Relaxed crystal structures

Mn2PdO4 (Imma), relaxed in r2SCAN:
{"group": "Imma", "cell": {"a": 5.953, "b": 5.946, "c": 8.925}, "sites": [["Mn", "4e", 0, 0.25, 0.8629], ["Mn", "4b", 0, 0, 0.5], ["Pd", "4c", 0.25, 0.25, 0.25], ["O", "8h", 0, 0.5063, 0.288], ["O", "8i", 0.2801, 0.25, 0.9982]]}

Mn2FeO4 (I41/amd), relaxed in r2SCAN:
{"group": "I4_1/amd", "origin": 2, "cell": {"a": 5.82, "c": 8.867}, "sites": [["Mn", "8c", 0, 0, 0], ["Fe", "4b", 0, 0.25, 0.375], ["O", "16h", 0, 0.0153, 0.7537]]}

Mn2FeO4 (C2/c), relaxed in r2SCAN:
{"group": "C2/c", "cell": {"a": 8.359, "b": 8.294, "c": 6.022, "beta": 132.76}, "sites": [["Mn", "4c", 0.25, 0.25, 0], ["Mn", "4e", 0, 0.3829, 0.25], ["Fe", "4a", 0, 0, 0], ["O", "8f", 0.0174, 0.2396, -0.0003], ["O", "8f", 0.2286, 0.0161, 0.9695]]}

MnFe2O4 (Cm), relaxed in r2SCAN:
{"group": "Cm", "cell": {"a": 10.335, "b": 5.903, "c": 5.892, "beta": 123.86}, "sites": [["Mn", "2a", 0.873, 0, 0.873], ["Mn", "2a", 0.2477, 0, -0.0087], ["Fe", "2a", 0.6262, 0, 0.1114], ["Fe", "2a", 0.2472, 0, 0.4936], ["Fe", "4b", 0.502, 0.2531, 0.4942], ["O", "2a", -0.0063, 0, 0.7137], ["O", "2a", 0.0084, 0, 0.269], ["O", "2a", 0.5078, 0, 0.2633], ["O", "2a", 0.4938, 0, 0.7254], ["O", "4b", 0.2545, 0.2305, 0.2365], ["O", "4b", 0.241, 0.2237, 0.7475]]}
